Relaxed structures from a DFT study of the C54 TiSi2(001) / 7.7 F atoms per nm² / bcc Mo(110) junction

They can include metastable forms and reference structures, such as a clean host or a free molecule. Learned potentials proposed many of the starting structures, and made any amorphous part.

The stack (F6Mo58Si42Ti21), relaxed in r2SCAN under constraints:
127
Lattice="8.2254 0 0 0.3277 9.4739 0 0 0 36" pbc="T T F"
Si 0.713 1.214 6.5
Si 3.481 1.155 6.5
Ti 6.21 1.184 6.507
Si 7.676 3.523 6.5
Ti 2.179 3.553 6.507
Si 4.908 3.582 6.5
Si 3.645 5.892 6.5
Ti 6.374 5.921 6.507
Si 0.877 5.951 6.5
Ti 2.343 8.29 6.507
Si 5.072 8.319 6.5
Si 7.84 8.26 6.5
Ti 0 0 8.623
Si 2.729 0.03 8.63
Si 1.466 2.339 8.63
Ti 4.195 2.368 8.623
Si 6.923 2.398 8.63
Ti 0.164 4.737 8.623
Si 5.661 4.707 8.63
Si 2.893 4.767 8.63
Si 1.63 7.076 8.63
Ti 4.359 7.105 8.623
Si 7.087 7.135 8.63
Si 5.824 9.444 8.63
Ti 4.284 4.759 10.719
Ti 4.11 0.004 10.841
Si 6.826 0.027 10.792
Si 5.573 2.341 10.802
Si 2.792 2.395 10.754
Ti 8.295 2.383 10.787
Si 1.537 4.738 10.766
Si 7.007 4.755 10.772
Ti 0.25 7.098 10.802
Si 2.985 7.149 10.771
Si 5.75 7.075 10.766
Si 1.71 9.418 10.819
Si 3.531 3.525 12.761
Si 0.829 3.674 12.837
Si 5.053 6.004 12.807
Ti 2.085 1.233 12.932
Si 7.555 1.161 12.891
Si 7.617 5.836 12.871
Ti 2.32 5.922 12.909
Si 4.756 1.248 13.011
Ti 6.264 3.535 13.009
Si 3.791 8.186 12.984
Si 0.919 8.278 12.997
Ti 6.453 8.307 12.957
Si 0.643 0.861 14.918
F 2.336 5.951 14.921
F 6.491 3.247 14.996
Ti 2.294 3.833 14.993
Si 3.396 1.245 15.122
Ti 6.188 1.215 15.125
Ti 2.376 8.125 15.102
Si 5.046 8.499 15.088
Si 7.734 8.127 15.154
F 4.164 3.989 15.365
F 0.57 3.252 15.714
F 7.57 5.255 16.023
F 5.003 5.95 16.291
Ti 7.329 3.56 17.08
Mo 0.575 9.382 17.089
Mo 4.115 2.783 17.153
Mo 4.152 9.412 17.206
Ti 8.379 6.423 17.327
Si 1.734 1.778 17.647
Si 2.538 7.565 17.648
Si 6.273 8.1 17.643
Si 6.262 1.231 17.678
Si 2.189 4.612 17.708
Si 5.223 5.141 17.688
Mo 6.744 5.819 19.517
Mo 8.092 1.531 19.573
Mo 5.904 3.183 19.555
Mo 0.664 4.076 19.59
Mo 4.5 7.484 19.56
Mo 2.333 9.286 19.594
Mo 5.017 0.597 19.684
Mo 2.917 2.351 19.689
Mo 3.733 4.906 19.653
Mo 1.507 6.653 19.689
Mo 7.603 8.427 19.69
Mo 3.549 0.189 21.844
Mo 6.572 1.079 21.83
Mo 1.348 1.924 21.835
Mo 4.383 2.779 21.837
Mo 7.386 3.663 21.807
Mo 2.191 4.495 21.847
Mo 5.24 5.355 21.818
Mo 8.239 6.226 21.836
Mo 3.048 7.083 21.806
Mo 6.049 7.936 21.819
Mo 0.854 8.817 21.84
Mo 5.054 0.622 24.042
Mo 8.072 1.496 24.032
Mo 2.874 2.347 24.045
Mo 5.897 3.21 24.035
Mo 0.683 4.074 24.037
Mo 3.71 4.935 24.034
Mo 6.727 5.796 24.038
Mo 1.519 6.655 24.045
Mo 4.546 7.513 24.031
Mo 7.565 8.382 24.039
Mo 2.359 9.238 24.034
Mo 3.545 0.195 26.26
Mo 6.566 1.057 26.26
Mo 1.361 1.918 26.26
Mo 4.382 2.779 26.26
Mo 7.403 3.64 26.26
Mo 2.198 4.502 26.26
Mo 5.219 5.363 26.26
Mo 8.24 6.224 26.26
Mo 3.036 7.086 26.26
Mo 6.056 7.947 26.26
Mo 0.852 8.808 26.26
Mo 5.055 0.626 28.477
Mo 8.076 1.487 28.477
Mo 2.872 2.349 28.477
Mo 5.893 3.21 28.477
Mo 0.688 4.071 28.477
Mo 3.709 4.932 28.477
Mo 6.73 5.794 28.477
Mo 1.525 6.655 28.477
Mo 4.546 7.516 28.477
Mo 7.567 8.377 28.477
Mo 2.362 9.239 28.477

The stack (F6Mo60Si42Ti21), relaxed in r2SCAN under constraints:
129
Lattice="8.2254 0 0 0.3277 9.4739 0 0 0 36" pbc="T T F"
Si 0.713 1.214 6.5
Si 3.481 1.155 6.5
Ti 6.21 1.184 6.507
Si 7.676 3.523 6.5
Ti 2.179 3.553 6.507
Si 4.908 3.582 6.5
Si 3.645 5.892 6.5
Ti 6.374 5.921 6.507
Si 0.877 5.951 6.5
Ti 2.343 8.29 6.507
Si 5.072 8.319 6.5
Si 7.84 8.26 6.5
Ti 0 0 8.623
Si 2.729 0.03 8.63
Si 1.466 2.339 8.63
Ti 4.195 2.368 8.623
Si 6.923 2.398 8.63
Ti 0.164 4.737 8.623
Si 5.661 4.707 8.63
Si 2.893 4.767 8.63
Si 1.63 7.076 8.63
Ti 4.359 7.105 8.623
Si 7.087 7.135 8.63
Si 5.824 9.444 8.63
Si 5.569 2.338 10.738
Si 2.801 2.372 10.82
Ti 8.301 2.378 10.759
Si 1.545 4.717 10.771
Ti 4.283 4.734 10.774
Si 7.026 4.795 10.775
Ti 0.247 7.08 10.812
Si 2.98 7.126 10.765
Si 5.762 7.106 10.795
Si 1.701 9.444 10.825
Ti 4.427 9.465 10.803
Si 7.155 9.452 10.778
Si 7.467 1.183 12.767
Si 0.771 3.643 12.823
Si 5.103 6.018 12.831
Si 4.862 1.245 12.852
Si 3.509 3.49 12.892
Ti 6.22 3.561 12.886
Ti 2.333 5.879 12.922
Si 1.04 8.184 12.921
Si 3.762 8.157 12.924
Ti 2.053 1.181 13.04
Si 7.644 5.942 13.034
Ti 6.481 8.35 13.111
Si 0.168 0.243 14.728
F 6.326 3.374 14.843
F 2.138 5.831 14.93
Si 4.539 9.392 14.884
Ti 1.982 3.791 15.016
Ti 4.58 2.412 15.137
Si 7.969 7.436 15.191
Ti 2.456 7.912 15.176
Si 2.133 1.307 15.716
F 3.864 4.172 15.723
F 4.082 6.827 15.849
F 0.182 4.259 15.898
Mo 6.697 9.433 16.087
Mo 7.981 2.176 16.338
F 6.003 5.4 16.385
Mo 3.785 0.57 17.368
Ti 7.304 4.651 17.603
Ti 4.787 6.379 17.608
Mo 8.277 7.321 17.724
Si 5.902 2.146 17.776
Si 1.691 2.247 17.884
Mo 3.844 3.722 17.876
Si 8.201 0.36 18.012
Si 2.474 8.199 18.012
Si 1.92 5.523 18.066
Si 6.035 8.603 18.224
Mo 7.796 2.42 19.727
Mo 5.601 4.116 19.831
Mo 1.807 0.636 19.944
Mo 6.485 6.644 19.916
Mo 4.775 1.495 19.957
Mo 2.565 3.279 20.025
Mo 0.393 4.985 20.013
Mo 3.455 5.87 20.042
Mo 4.286 8.391 19.999
Mo 1.271 7.51 20.109
Mo 7.372 9.248 20.157
Mo 6.304 1.964 22.149
Mo 0.267 0.232 22.227
Mo 3.277 1.101 22.187
Mo 1.074 2.793 22.184
Mo 4.122 3.657 22.165
Mo 7.122 4.511 22.153
Mo 1.93 5.378 22.222
Mo 4.97 6.233 22.187
Mo 7.963 7.095 22.238
Mo 2.77 7.984 22.238
Mo 5.772 8.832 22.217
Mo 1.772 0.656 24.411
Mo 4.792 1.518 24.398
Mo 7.808 2.377 24.386
Mo 2.606 3.23 24.409
Mo 5.627 4.09 24.402
Mo 0.412 4.948 24.403
Mo 3.443 5.81 24.404
Mo 6.456 6.671 24.408
Mo 1.252 7.539 24.421
Mo 4.278 8.403 24.41
Mo 7.299 9.272 24.417
Mo 0.254 0.217 26.627
Mo 3.275 1.078 26.627
Mo 6.296 1.94 26.627
Mo 1.091 2.801 26.627
Mo 4.112 3.662 26.627
Mo 7.133 4.524 26.627
Mo 1.928 5.385 26.627
Mo 4.949 6.246 26.627
Mo 7.97 7.107 26.627
Mo 2.766 7.969 26.627
Mo 5.786 8.83 26.627
Mo 1.764 0.648 28.844
Mo 4.785 1.509 28.844
Mo 7.806 2.37 28.844
Mo 2.602 3.232 28.844
Mo 5.623 4.093 28.844
Mo 0.418 4.954 28.844
Mo 3.439 5.815 28.844
Mo 6.46 6.677 28.844
Mo 1.255 7.538 28.844
Mo 4.276 8.399 28.844
Mo 7.297 9.261 28.844

The stack (F6Mo60Si42Ti21), relaxed in r2SCAN under constraints:
129
Lattice="8.2254 0 0 0.3277 9.4739 0 0 0 36" pbc="T T F"
Si 0.713 1.214 6.5
Si 3.481 1.155 6.5
Ti 6.21 1.184 6.507
Si 7.676 3.523 6.5
Ti 2.179 3.553 6.507
Si 4.908 3.582 6.5
Si 3.645 5.892 6.5
Ti 6.374 5.921 6.507
Si 0.877 5.951 6.5
Ti 2.343 8.29 6.507
Si 5.072 8.319 6.5
Si 7.84 8.26 6.5
Ti 0 0 8.623
Si 2.729 0.03 8.63
Si 1.466 2.339 8.63
Ti 4.195 2.368 8.623
Si 6.923 2.398 8.63
Ti 0.164 4.737 8.623
Si 5.661 4.707 8.63
Si 2.893 4.767 8.63
Si 1.63 7.076 8.63
Ti 4.359 7.105 8.623
Si 7.087 7.135 8.63
Si 5.824 9.444 8.63
Ti 8.305 2.381 10.742
Si 1.559 4.73 10.725
Ti 4.104 0.016 10.808
Si 5.539 2.308 10.817
Si 2.825 2.391 10.755
Ti 4.299 4.738 10.805
Si 7.03 4.79 10.775
Ti 0.261 7.103 10.849
Si 5.759 7.069 10.82
Si 2.995 7.169 10.794
Si 1.697 9.42 10.753
Si 7.135 9.464 10.767
Si 7.528 1.067 12.768
Ti 2.039 1.152 12.836
Si 3.404 3.48 12.845
Si 0.892 3.699 12.769
Ti 6.357 3.524 12.912
Ti 2.307 5.967 12.877
Si 4.74 1.187 13.024
Si 7.851 5.829 13.034
Si 5.049 5.93 12.991
Si 0.944 8.324 13.02
Si 3.769 8.284 12.999
Ti 6.474 8.276 12.986
F 1.849 1.099 14.842
F 6.231 3.249 14.805
Si 3.674 6.21 14.982
Si 1.068 6.299 15.02
Ti 6.361 1.286 15.055
Si 5.048 8.629 15.124
Ti 3.444 2.261 15.168
Ti 6.52 6.037 15.227
Si 7.869 8.401 15.203
Ti 2.369 8.577 15.212
F 1.808 3.436 15.482
F 4.168 4.031 15.61
F 8.096 1.989 15.943
F 7.794 4.418 15.926
Mo 4.738 0.743 17.071
Ti 0.739 3.448 17.202
Mo 0.275 7.018 17.234
Mo 4.194 7.143 17.158
Mo 8.01 0.43 17.394
Si 6.4 8.241 17.595
Mo 4.11 4.028 17.717
Si 2.157 5.56 17.794
Si 6.336 5.698 17.795
Si 2.352 8.766 17.813
Si 2.719 1.828 17.874
Si 6.175 2.524 17.943
Mo 6.651 0.271 19.709
Mo 0.222 5.396 19.693
Mo 4.043 8.89 19.732
Mo 1.434 1.103 19.821
Mo 7.627 2.841 19.829
Mo 2.37 3.71 19.757
Mo 6.214 7.159 19.85
Mo 0.977 7.992 19.841
Mo 4.518 1.978 19.852
Mo 5.444 4.532 19.866
Mo 3.272 6.31 19.875
Mo 8.226 0.679 22.016
Mo 3.027 1.546 22.009
Mo 6.069 2.395 22.019
Mo 0.87 3.27 22.026
Mo 3.874 4.135 22.022
Mo 6.926 4.992 22.03
Mo 1.698 5.845 22.001
Mo 4.708 6.72 22.017
Mo 7.747 7.588 21.998
Mo 2.528 8.447 22.001
Mo 5.537 9.299 22.014
Mo 6.732 0.252 24.221
Mo 1.527 1.111 24.23
Mo 4.549 1.979 24.221
Mo 7.58 2.835 24.229
Mo 2.365 3.7 24.226
Mo 5.389 4.561 24.226
Mo 8.406 5.428 24.214
Mo 3.197 6.288 24.226
Mo 6.225 7.148 24.233
Mo 1.022 8.006 24.222
Mo 4.042 8.867 24.216
Mo 8.247 0.686 26.445
Mo 3.042 1.547 26.445
Mo 6.063 2.408 26.445
Mo 0.858 3.269 26.445
Mo 3.879 4.131 26.445
Mo 6.9 4.992 26.445
Mo 1.696 5.853 26.445
Mo 4.716 6.714 26.445
Mo 7.737 7.576 26.445
Mo 2.533 8.437 26.445
Mo 5.554 9.298 26.445
Mo 6.736 0.255 28.661
Mo 1.532 1.116 28.661
Mo 4.553 1.977 28.661
Mo 7.573 2.839 28.661
Mo 2.369 3.7 28.661
Mo 5.39 4.561 28.661
Mo 8.411 5.423 28.661
Mo 3.206 6.284 28.661
Mo 6.227 7.145 28.661
Mo 1.022 8.006 28.661
Mo 4.043 8.868 28.661

The stack (F6Mo59Si42Ti21), relaxed in r2SCAN under constraints:
128
Lattice="8.2254 0 0 0.3277 9.4739 0 0 0 36" pbc="T T F"
Si 0.713 1.214 6.5
Si 3.481 1.155 6.5
Ti 6.21 1.184 6.507
Si 7.676 3.523 6.5
Ti 2.179 3.553 6.507
Si 4.908 3.582 6.5
Si 3.645 5.892 6.5
Ti 6.374 5.921 6.507
Si 0.877 5.951 6.5
Ti 2.343 8.29 6.507
Si 5.072 8.319 6.5
Si 7.84 8.26 6.5
Ti 0 0 8.623
Si 2.729 0.03 8.63
Si 1.466 2.339 8.63
Ti 4.195 2.368 8.623
Si 6.923 2.398 8.63
Ti 0.164 4.737 8.623
Si 5.661 4.707 8.63
Si 2.893 4.767 8.63
Si 1.63 7.076 8.63
Ti 4.359 7.105 8.623
Si 7.087 7.135 8.63
Si 5.824 9.444 8.63
Ti 4.273 4.739 10.692
Ti 4.117 0.013 10.829
Si 6.829 0.037 10.815
Si 5.582 2.328 10.796
Si 2.801 2.4 10.769
Ti 8.299 2.365 10.778
Si 1.538 4.713 10.754
Si 7 4.746 10.783
Ti 0.25 7.094 10.816
Si 5.754 7.084 10.772
Si 2.983 7.159 10.758
Si 1.713 9.433 10.817
Si 3.568 3.54 12.773
Si 0.845 3.621 12.823
Si 4.965 5.939 12.764
Si 7.604 1.16 12.923
Si 7.624 5.826 12.89
Ti 2.273 5.912 12.87
Si 3.756 8.246 12.944
Ti 2.114 1.221 12.951
Si 4.789 1.24 13.027
Ti 6.266 3.545 12.983
Si 0.957 8.318 12.994
Ti 6.464 8.256 12.986
F 1.978 5.848 14.835
Si 0.761 0.936 14.994
F 6.481 3.367 15
Ti 2.324 3.806 14.999
Ti 5.938 5.936 15.094
Ti 2.411 8.037 15.105
Si 7.893 8.181 15.139
Si 5.11 8.573 15.065
Si 3.453 1.336 15.181
Ti 6.248 1.286 15.154
F 4.216 4.294 15.414
F 4.108 6.681 15.452
F 0.605 3.356 15.846
F 7.685 5.342 15.931
Mo 0.009 0.129 17.114
Mo 4.136 0.037 17.201
Mo 4.069 2.971 17.181
Ti 7.348 3.768 17.189
Mo 0.318 6.805 17.268
Si 1.998 1.525 17.473
Si 6.209 7.72 17.476
Si 6.215 1.492 17.733
Si 2.135 4.789 17.716
Si 5.267 5.336 17.742
Si 2.516 7.989 17.66
Mo 4.457 7.814 19.547
Mo 1.95 0.145 19.648
Mo 8.003 1.843 19.559
Mo 2.764 2.715 19.622
Mo 5.829 3.507 19.574
Mo 0.583 4.404 19.614
Mo 3.656 5.264 19.647
Mo 6.72 6.11 19.613
Mo 7.461 8.728 19.57
Mo 4.904 0.973 19.737
Mo 1.452 6.988 19.675
Mo 3.442 0.525 21.846
Mo 6.481 1.399 21.821
Mo 1.259 2.258 21.841
Mo 4.28 3.126 21.831
Mo 7.305 3.974 21.826
Mo 2.1 4.834 21.849
Mo 5.142 5.686 21.83
Mo 8.15 6.568 21.833
Mo 2.969 7.417 21.84
Mo 5.966 8.266 21.806
Mo 0.74 9.14 21.807
Mo 1.942 0.095 24.043
Mo 4.965 0.956 24.041
Mo 7.988 1.82 24.033
Mo 2.78 2.678 24.041
Mo 5.803 3.538 24.039
Mo 0.594 4.408 24.04
Mo 3.617 5.265 24.044
Mo 6.637 6.126 24.04
Mo 1.43 6.992 24.042
Mo 4.456 7.848 24.03
Mo 7.471 8.713 24.036
Mo 3.451 0.526 26.26
Mo 6.472 1.388 26.26
Mo 1.268 2.249 26.26
Mo 4.289 3.11 26.26
Mo 7.309 3.971 26.26
Mo 2.105 4.833 26.26
Mo 5.126 5.694 26.26
Mo 8.147 6.555 26.26
Mo 2.942 7.417 26.26
Mo 5.963 8.278 26.26
Mo 0.758 9.139 26.26
Mo 1.941 0.096 28.477
Mo 4.962 0.957 28.477
Mo 7.983 1.818 28.477
Mo 2.778 2.68 28.477
Mo 5.799 3.541 28.477
Mo 0.594 4.402 28.477
Mo 3.615 5.263 28.477
Mo 6.636 6.125 28.477
Mo 1.432 6.986 28.477
Mo 4.452 7.847 28.477
Mo 7.473 8.708 28.477

The stack (F6Mo59Si42Ti21), relaxed in r2SCAN under constraints:
128
Lattice="8.2254 0 0 0.3277 9.4739 0 0 0 36" pbc="T T F"
Si 0.713 1.214 6.5
Si 3.481 1.155 6.5
Ti 6.21 1.184 6.507
Si 7.676 3.523 6.5
Ti 2.179 3.553 6.507
Si 4.908 3.582 6.5
Si 3.645 5.892 6.5
Ti 6.374 5.921 6.507
Si 0.877 5.951 6.5
Ti 2.343 8.29 6.507
Si 5.072 8.319 6.5
Si 7.84 8.26 6.5
Ti 0 0 8.623
Si 2.729 0.03 8.63
Si 1.466 2.339 8.63
Ti 4.195 2.368 8.623
Si 6.923 2.398 8.63
Ti 0.164 4.737 8.623
Si 5.661 4.707 8.63
Si 2.893 4.767 8.63
Si 1.63 7.076 8.63
Ti 4.359 7.105 8.623
Si 7.087 7.135 8.63
Si 5.824 9.444 8.63
Si 1.551 4.733 10.739
Ti 4.281 4.74 10.711
Ti 4.114 0.003 10.824
Si 6.821 0.033 10.803
Si 5.581 2.326 10.798
Ti 8.292 2.349 10.779
Si 2.801 2.393 10.775
Si 7.008 4.752 10.79
Ti 0.256 7.096 10.786
Si 2.978 7.143 10.775
Si 5.754 7.078 10.779
Si 1.72 9.422 10.806
Si 3.57 3.513 12.785
Si 0.881 3.622 12.774
Si 5.005 5.927 12.814
Si 7.608 1.099 12.941
Si 7.716 5.837 12.871
Ti 2.309 5.899 12.933
Si 3.733 8.255 12.944
Ti 2.066 1.22 12.965
Si 4.763 1.248 13
Ti 6.257 3.532 12.99
Si 0.945 8.308 12.952
Ti 6.466 8.268 12.975
F 2.409 6.011 14.901
F 6.463 3.176 14.993
Ti 2.222 3.614 15.04
Ti 6.286 6.112 14.968
Ti 6.213 1.1 15.141
Si 0.687 1.2 15.116
Si 3.433 1.187 15.104
Si 7.919 8.093 15.128
Ti 2.373 8.21 15.084
Si 5.025 8.42 15.094
F 0.436 4.288 15.362
F 4.12 3.913 15.458
F 4.713 5.905 16.359
F 6.91 5.009 16.513
Ti 7.739 3.084 16.709
Mo 0.519 9.307 17.194
Mo 4.04 9.387 17.191
Mo 4.026 2.792 17.25
Mo 8.212 6.552 17.381
Si 1.659 1.876 17.503
Si 6.163 8.052 17.575
Si 6.18 1.203 17.705
Si 1.984 4.593 17.71
Si 2.428 7.544 17.666
Si 4.95 5.258 17.881
Mo 7.925 1.73 19.541
Mo 5.745 3.355 19.465
Mo 0.436 4.28 19.626
Mo 6.53 6.016 19.589
Mo 4.311 7.674 19.569
Mo 2.183 9.462 19.576
Mo 4.816 0.787 19.694
Mo 2.704 2.538 19.683
Mo 3.439 5.105 19.704
Mo 1.251 6.877 19.706
Mo 7.391 8.636 19.67
Mo 3.334 0.388 21.845
Mo 6.367 1.28 21.824
Mo 1.146 2.112 21.837
Mo 4.176 2.97 21.829
Mo 7.169 3.852 21.807
Mo 5.016 5.542 21.834
Mo 2.836 7.289 21.837
Mo 5.845 8.138 21.827
Mo 0.641 9.021 21.842
Mo 1.96 4.695 21.86
Mo 8.024 6.437 21.861
Mo 4.843 0.823 24.045
Mo 7.863 1.693 24.037
Mo 5.685 3.405 24.045
Mo 0.471 4.268 24.042
Mo 3.497 5.127 24.046
Mo 6.513 5.994 24.05
Mo 4.333 7.711 24.038
Mo 7.353 8.586 24.046
Mo 2.153 9.438 24.047
Mo 2.659 2.547 24.052
Mo 1.307 6.856 24.054
Mo 3.331 0.395 26.267
Mo 6.352 1.256 26.267
Mo 1.147 2.117 26.267
Mo 4.168 2.979 26.267
Mo 7.189 3.84 26.267
Mo 1.984 4.701 26.267
Mo 5.005 5.562 26.267
Mo 8.026 6.424 26.267
Mo 2.821 7.285 26.267
Mo 5.842 8.146 26.267
Mo 0.638 9.007 26.267
Mo 4.841 0.825 28.484
Mo 7.862 1.687 28.484
Mo 2.658 2.548 28.484
Mo 5.678 3.409 28.484
Mo 0.474 4.27 28.484
Mo 3.495 5.132 28.484
Mo 6.516 5.993 28.484
Mo 1.311 6.854 28.484
Mo 4.332 7.716 28.484
Mo 7.353 8.577 28.484
Mo 2.148 9.438 28.484

The stack (F6Mo57Si42Ti21), relaxed in r2SCAN under constraints:
126
Lattice="8.2254 0 0 0.3277 9.4739 0 0 0 36" pbc="T T F"
Si 0.713 1.214 6.5
Si 3.481 1.155 6.5
Ti 6.21 1.184 6.507
Si 7.676 3.523 6.5
Ti 2.179 3.553 6.507
Si 4.908 3.582 6.5
Si 3.645 5.892 6.5
Ti 6.374 5.921 6.507
Si 0.877 5.951 6.5
Ti 2.343 8.29 6.507
Si 5.072 8.319 6.5
Si 7.84 8.26 6.5
Ti 0 0 8.623
Si 2.729 0.03 8.63
Si 1.466 2.339 8.63
Ti 4.195 2.368 8.623
Si 6.923 2.398 8.63
Ti 0.164 4.737 8.623
Si 5.661 4.707 8.63
Si 2.893 4.767 8.63
Si 1.63 7.076 8.63
Ti 4.359 7.105 8.623
Si 7.087 7.135 8.63
Si 5.824 9.444 8.63
Ti 4.277 4.748 10.745
Si 6.838 0.033 10.817
Si 5.588 2.346 10.788
Si 2.821 2.425 10.788
Ti 8.303 2.369 10.793
Si 1.54 4.727 10.762
Si 7.008 4.75 10.768
Ti 0.25 7.084 10.796
Si 2.992 7.14 10.779
Si 5.753 7.068 10.773
Si 1.719 9.43 10.769
Ti 4.442 9.463 10.805
Si 0.819 3.685 12.83
Si 5.047 6.004 12.819
Ti 2.051 1.211 12.878
Si 4.79 1.229 12.906
Si 3.538 3.516 12.896
Si 7.589 5.841 12.872
Ti 2.293 5.933 12.926
Si 0.982 8.338 12.889
Si 7.612 1.148 12.966
Ti 6.242 3.517 13.027
Si 3.776 8.2 12.961
Ti 6.449 8.308 12.982
Si 3.463 1.199 14.898
F 2.025 6.127 14.881
F 6.24 3.139 14.981
Si 7.919 8.286 15
Ti 6.169 1.12 15.074
Si 0.81 1.261 15.094
Ti 2.383 8.213 15.069
Ti 2.141 3.809 15.18
Si 4.931 8.324 15.327
F 0.195 4.374 15.375
F 3.906 4.715 15.622
F 6.264 5.66 15.801
Ti 7.431 4.554 17.023
Ti 4.696 5.995 16.973
Mo 0.563 9.293 17.083
Mo 3.587 0.72 17.256
F 5.512 4.042 17.339
Si 1.435 2.237 17.363
Si 6.328 1.383 17.603
Si 2.018 4.717 17.636
Si 8.131 6.883 17.616
Si 2.77 7.897 17.607
Si 5.896 8.438 17.573
Mo 1.834 0.487 19.45
Mo 7.893 2.223 19.369
Mo 2.678 3.046 19.519
Mo 5.631 3.959 19.494
Mo 0.414 4.837 19.531
Mo 3.419 5.676 19.48
Mo 6.449 6.5 19.494
Mo 4.826 1.341 19.589
Mo 1.279 7.434 19.625
Mo 4.318 8.214 19.575
Mo 7.36 9.073 19.554
Mo 0.293 0.094 21.73
Mo 3.311 0.924 21.74
Mo 6.356 1.785 21.717
Mo 1.142 2.651 21.679
Mo 4.161 3.519 21.688
Mo 7.15 4.357 21.687
Mo 1.965 5.23 21.728
Mo 4.982 6.086 21.729
Mo 7.99 6.953 21.755
Mo 2.807 7.825 21.753
Mo 5.835 8.674 21.754
Mo 1.802 0.503 23.934
Mo 4.825 1.365 23.932
Mo 7.843 2.228 23.93
Mo 2.64 3.075 23.926
Mo 5.662 3.935 23.925
Mo 0.457 4.795 23.928
Mo 3.476 5.658 23.93
Mo 6.495 6.51 23.935
Mo 1.287 7.388 23.94
Mo 4.317 8.248 23.94
Mo 7.342 9.112 23.941
Mo 0.293 0.064 26.155
Mo 3.314 0.925 26.155
Mo 6.334 1.786 26.155
Mo 1.13 2.647 26.155
Mo 4.151 3.509 26.155
Mo 7.172 4.37 26.155
Mo 1.967 5.231 26.155
Mo 4.988 6.093 26.155
Mo 8.009 6.954 26.155
Mo 2.804 7.815 26.155
Mo 5.825 8.676 26.155
Mo 1.803 0.494 28.371
Mo 4.824 1.356 28.371
Mo 7.845 2.217 28.371
Mo 2.64 3.078 28.371
Mo 5.661 3.939 28.371
Mo 0.457 4.801 28.371
Mo 3.477 5.662 28.371
Mo 6.498 6.523 28.371
Mo 1.294 7.384 28.371
Mo 4.315 8.246 28.371
Mo 7.335 9.107 28.371

One of the parted halves (F3Si35Ti18), relaxed in r2SCAN with the first 24 atoms held:
56
Lattice="8.2254 0 0 0.3277 9.4739 0 0 0 36" pbc="T T F"
Si 0.713 1.214 6.5
Si 3.481 1.155 6.5
Ti 6.21 1.184 6.507
Si 7.676 3.523 6.5
Ti 2.179 3.553 6.507
Si 4.908 3.582 6.5
Si 3.645 5.892 6.5
Ti 6.374 5.921 6.507
Si 0.877 5.951 6.5
Ti 2.343 8.29 6.507
Si 5.072 8.319 6.5
Si 7.84 8.26 6.5
Ti 0 0 8.623
Si 2.729 0.03 8.63
Si 1.466 2.339 8.63
Ti 4.195 2.368 8.623
Si 6.923 2.398 8.63
Ti 0.164 4.737 8.623
Si 5.661 4.707 8.63
Si 2.893 4.767 8.63
Si 1.63 7.076 8.63
Ti 4.359 7.105 8.623
Si 7.087 7.135 8.63
Si 5.824 9.444 8.63
Si 6.846 0.043 10.799
Ti 0.083 2.399 10.78
Si 2.798 2.396 10.773
Si 5.595 2.375 10.779
Si 1.537 4.718 10.788
Ti 4.275 4.743 10.754
Si 7.014 4.758 10.789
Ti 0.249 7.082 10.777
Si 2.963 7.106 10.781
Si 5.751 7.075 10.777
Si 1.726 9.443 10.814
Ti 4.439 9.469 10.791
Si 3.478 3.481 12.815
Si 5.047 6.006 12.837
Si 7.645 1.217 12.92
Si 4.793 1.296 12.894
Si 0.857 3.653 12.882
Si 7.655 5.86 12.888
Si 3.757 8.178 12.925
Si 0.976 8.255 12.874
Ti 6.416 8.341 12.946
Ti 2.142 1.182 13.001
Ti 6.23 3.545 13.016
Ti 2.32 5.928 13.046
Si 4.109 0.007 14.815
Si 7.991 8.563 14.903
Si 0.591 1.241 15.031
Ti 6.247 1.372 14.955
F 6.122 3.313 15.027
F 2.362 6.248 15.007
Ti 2.272 8.206 15.256
F 2.297 8.218 17.038

One of the parted halves (F3Mo58Si7Ti3), relaxed in r2SCAN with the first 22 atoms held:
71
Lattice="8.2254 0 0 0.3277 9.4739 0 0 0 36" pbc="T T F"
Mo 6.764 0.816 26.21
Mo 1.56 1.678 26.21
Mo 4.581 2.539 26.21
Mo 7.601 3.4 26.21
Mo 2.397 4.262 26.21
Mo 5.418 5.123 26.21
Mo 0.213 5.984 26.21
Mo 3.234 6.845 26.21
Mo 6.255 7.707 26.21
Mo 1.05 8.568 26.21
Mo 4.071 9.429 26.21
Mo 5.254 0.386 28.426
Mo 0.049 1.247 28.426
Mo 3.07 2.108 28.426
Mo 6.091 2.97 28.426
Mo 0.886 3.831 28.426
Mo 3.907 4.692 28.426
Mo 6.928 5.553 28.426
Mo 1.724 6.415 28.426
Mo 4.744 7.276 28.426
Mo 7.765 8.137 28.426
Mo 2.561 8.998 28.426
F 2.706 4.56 14.083
F 8.162 3.14 15.376
Ti 1.757 3.866 15.388
F 0.442 5.551 15.375
Si 2.873 1.546 15.592
Ti 0.239 6.084 17.22
Ti 7.561 3.196 17.255
Mo 4.368 2.66 17.413
Si 2.795 7.29 17.431
Mo 4.095 9.456 17.355
Si 6.374 0.987 17.47
Si 6.338 8.016 17.467
Mo 0.716 8.823 17.48
Si 1.655 1.713 17.64
Si 2.519 4.672 17.623
Si 5.628 4.856 17.607
Mo 6.094 2.939 19.544
Mo 0.91 3.812 19.5
Mo 4.724 7.26 19.464
Mo 2.527 9.025 19.493
Mo 5.203 0.34 19.609
Mo 8.227 1.276 19.597
Mo 3.102 2.126 19.625
Mo 3.962 4.699 19.629
Mo 6.957 5.563 19.571
Mo 1.711 6.416 19.556
Mo 7.748 8.159 19.598
Mo 3.235 6.858 21.739
Mo 6.746 0.812 21.791
Mo 1.544 1.662 21.784
Mo 4.597 2.541 21.8
Mo 7.602 3.415 21.766
Mo 2.389 4.258 21.773
Mo 5.448 5.116 21.776
Mo 0.228 5.989 21.757
Mo 6.229 7.692 21.789
Mo 1.051 8.556 21.797
Mo 4.051 9.422 21.78
Mo 5.247 0.384 23.994
Mo 0.045 1.253 23.985
Mo 3.071 2.108 23.995
Mo 6.093 2.972 23.993
Mo 0.883 3.833 23.985
Mo 3.904 4.699 23.982
Mo 6.931 5.552 23.995
Mo 1.726 6.411 23.988
Mo 4.747 7.274 23.977
Mo 7.769 8.133 23.99
Mo 2.561 8.994 23.993
